Relaxed structures: P63/mmc InSe(0001) on Pnma SrGd2O4(001)

5 cells of InSe(0001) on 2 of SrGd2O4(001), with [1-100] along [010]; the film is strained by −0.1% and −1.0% in the plane and +0.4% along its normal. The learned potential PET-MAD placed the film on the substrate, for up to three pairs of terminations. DFT then relaxed up to 6 Å on each side of the interface, with the rest of the substrate held and the rest of the film rigid, and the same atoms of each slab alone.

The interface (32 Gd, 30 In, 64 O, 30 Se and 16 Sr atoms), relaxed in r2SCAN+rVV10:
172
Lattice="-6.9009 0 0 -3.4505 -10.0542 0 0 0 60.48" pbc="T T F"
O -6.037 -4.756 6.647
O -2.586 -4.756 6.647
O -7.763 -7.879 7.276
O -4.312 -7.879 7.276
Sr -6.038 -2.558 7.406
Sr -2.587 -2.558 7.406
Gd -7.763 -5.678 7.572
Gd -4.312 -5.678 7.572
Gd -9.488 -9.071 7.772
Gd -6.038 -9.071 7.772
O -4.313 -0.697 7.868
O -0.863 -0.697 7.868
O -7.763 -3.575 8.89
O -4.313 -3.575 8.89
O -6.039 -6.241 9.257
O -2.589 -6.241 9.257
O -9.489 -9.345 9.907
O -6.038 -9.345 9.907
Gd -6.038 -4.276 10.338
Gd -2.588 -4.276 10.338
Gd -4.313 -0.832 10.293
Gd -0.862 -0.832 10.293
Sr -7.764 -7.463 10.673
Sr -4.314 -7.463 10.673
O -6.038 -2.099 11.101
O -2.588 -2.099 11.101
O -7.763 -4.92 11.538
O -4.313 -4.92 11.538
O -7.763 -9.947 12.335
O -4.313 -9.947 12.335
O -6.038 -7.181 12.781
O -2.588 -7.181 12.781
Sr -4.313 -2.513 13.142
Sr -0.863 -2.513 13.142
Gd -9.489 -9.307 13.584
Gd -6.038 -9.307 13.584
Gd -7.763 -5.859 13.606
Gd -4.313 -5.859 13.606
O -6.038 -4.299 13.981
O -2.588 -4.299 13.981
O -6.038 -1.311 14.716
O -2.588 -1.311 14.716
O -7.763 -8.743 15.148
O -4.313 -8.743 15.148
O -7.763 -5.755 15.883
O -4.313 -5.755 15.883
Gd -6.038 -4.195 16.258
Gd -2.588 -4.195 16.258
Gd -4.313 -0.748 16.28
Gd -0.863 -0.748 16.28
Sr -6.038 -7.541 16.722
Sr -2.588 -7.541 16.722
O -7.763 -2.873 17.083
O -4.313 -2.873 17.083
O -6.038 -0.107 17.529
O -2.588 -0.107 17.529
O -6.038 -5.135 18.326
O -2.588 -5.135 18.326
O -7.763 -7.9 18.771
O -4.313 -7.9 18.771
Sr -6.038 -2.514 19.132
Sr -2.588 -2.514 19.132
Gd -9.489 -9.222 19.596
Gd -6.038 -9.222 19.596
Gd -7.763 -5.775 19.574
Gd -4.313 -5.775 19.574
O -4.313 -0.728 19.971
O -0.863 -0.728 19.971
O -7.763 -3.716 20.706
O -4.313 -3.716 20.706
O -6.038 -6.338 21.139
O -2.588 -6.338 21.139
O -9.489 -9.326 21.873
O -6.038 -9.326 21.873
Gd -4.313 -0.832 22.249
Gd -0.863 -0.832 22.249
Gd -6.038 -4.28 22.27
Gd -2.588 -4.28 22.27
Sr -7.763 -7.54 22.712
Sr -4.313 -7.54 22.712
O -6.038 -2.154 23.073
O -2.588 -2.154 23.073
O -7.763 -4.92 23.519
O -4.313 -4.92 23.519
O -7.768 -9.884 24.255
O -4.317 -9.895 24.266
O -6.042 -7.12 24.734
O -2.586 -7.12 24.735
Sr -4.315 -2.468 25.134
Sr -0.864 -2.468 25.163
Gd -9.49 -9.285 25.502
Gd -6.047 -9.286 25.502
Gd -7.763 -5.874 25.587
Gd -4.314 -5.878 25.586
O -6.03 -4.292 25.978
O -2.594 -4.291 25.977
O -6.025 -1.221 26.601
O -2.613 -1.224 26.602
O -7.769 -8.578 27.006
O -4.323 -8.596 27.003
O -4.309 -5.76 27.989
O -7.76 -5.737 28.011
Gd -6.027 -4.083 28.147
Gd -2.588 -4.078 28.144
Gd -0.878 -0.652 28.241
Gd -4.33 -0.682 28.271
Sr -9.487 -7.578 28.537
Sr -6.049 -7.582 28.542
O -7.756 -2.837 28.553
O -4.309 -2.856 28.713
O -9.513 -9.799 29.274
O -6.054 -9.812 29.274
Se -4.487 -8.836 31.622
Se -7.959 -6.87 31.639
Se -4.494 -4.876 31.627
Se -1.061 -2.855 31.648
Se -4.484 -0.868 31.626
In -6.79 -8.923 32.884
In -6.808 -4.839 32.928
In -3.363 -2.837 32.93
In -6.779 -0.822 32.874
In -3.385 -6.886 32.966
In -6.81 -8.885 35.684
In -3.352 -6.867 35.729
In -6.808 -4.865 35.713
In -3.358 -2.857 35.705
In -6.809 -0.835 35.678
Se -4.499 -8.883 36.98
Se -7.949 -6.872 36.98
Se -4.499 -4.862 36.98
Se -1.048 -2.851 36.98
Se -4.499 -0.84 36.98
Se -6.808 -8.88 40.12
Se -3.357 -6.869 40.12
Se -6.808 -4.859 40.12
Se -3.357 -2.848 40.12
Se -6.808 -0.837 40.12
In -4.499 -8.881 41.4
In -7.95 -6.87 41.4
In -4.499 -4.859 41.4
In -1.049 -2.848 41.4
In -4.499 -0.837 41.4
In -4.501 -8.878 44.192
In -7.951 -6.867 44.192
In -4.501 -4.857 44.192
In -1.05 -2.846 44.192
In -4.501 -0.835 44.192
Se -6.808 -8.879 45.472
Se -3.358 -6.868 45.472
Se -6.808 -4.857 45.472
Se -3.358 -2.846 45.472
Se -6.808 -0.835 45.472
Se -4.496 -8.878 48.613
Se -7.946 -6.867 48.613
Se -4.496 -4.856 48.613
Se -1.045 -2.845 48.613
Se -4.496 -0.834 48.613
In -6.805 -8.878 49.893
In -3.354 -6.867 49.893
In -6.805 -4.856 49.893
In -3.354 -2.845 49.893
In -6.805 -0.834 49.893
In -6.803 -8.88 52.688
In -3.353 -6.869 52.688
In -6.803 -4.859 52.688
In -3.353 -2.848 52.688
In -6.803 -0.837 52.688
Se -4.495 -8.881 53.968
Se -7.945 -6.87 53.968
Se -4.495 -4.859 53.968
Se -1.044 -2.849 53.968
Se -4.495 -0.838 53.968

The strained slab of P63/mmc InSe(0001) alone (30 In and 30 Se atoms), relaxed in r2SCAN+rVV10:
60
Lattice="-6.9009 0 0 -3.4505 -10.0542 0 0 0 35.84" pbc="T T F"
Se -4.528 -8.901 6.749
Se -1.078 -2.868 6.75
Se -7.978 -6.891 6.75
Se -4.527 -4.879 6.75
Se -4.528 -0.859 6.75
In -6.836 -8.903 8.031
In -3.386 -6.891 8.032
In -6.837 -4.88 8.031
In -3.385 -2.869 8.032
In -6.836 -0.858 8.031
In -6.835 -8.897 10.824
In -3.385 -6.887 10.824
In -6.836 -4.875 10.824
In -3.385 -2.865 10.823
In -6.836 -0.854 10.824
Se -4.527 -8.897 12.102
Se -7.978 -6.886 12.102
Se -4.527 -4.875 12.102
Se -1.077 -2.865 12.102
Se -4.527 -0.854 12.102
Se -6.836 -8.894 15.243
Se -3.386 -6.883 15.243
Se -6.836 -4.872 15.243
Se -3.386 -2.861 15.243
Se -6.836 -0.851 15.243
In -4.527 -8.895 16.523
In -7.978 -6.884 16.523
In -4.527 -4.873 16.523
In -1.077 -2.862 16.523
In -4.527 -0.851 16.523
In -4.529 -8.892 19.315
In -7.979 -6.881 19.315
In -4.529 -4.87 19.315
In -1.079 -2.859 19.315
In -4.529 -0.849 19.315
Se -6.837 -8.893 20.595
Se -3.386 -6.882 20.595
Se -6.837 -4.871 20.595
Se -3.386 -2.86 20.595
Se -6.837 -0.849 20.595
Se -4.524 -8.892 23.736
Se -7.975 -6.881 23.736
Se -4.524 -4.87 23.736
Se -1.074 -2.859 23.736
Se -4.524 -0.848 23.736
In -6.833 -8.892 25.016
In -3.382 -6.881 25.016
In -6.833 -4.87 25.016
In -3.383 -2.859 25.016
In -6.833 -0.848 25.016
In -6.832 -8.894 27.811
In -3.381 -6.883 27.811
In -6.832 -4.872 27.811
In -3.381 -2.861 27.811
In -6.832 -0.851 27.811
Se -4.523 -8.895 29.091
Se -7.974 -6.884 29.091
Se -4.523 -4.873 29.091
Se -1.073 -2.862 29.091
Se -4.523 -0.852 29.091
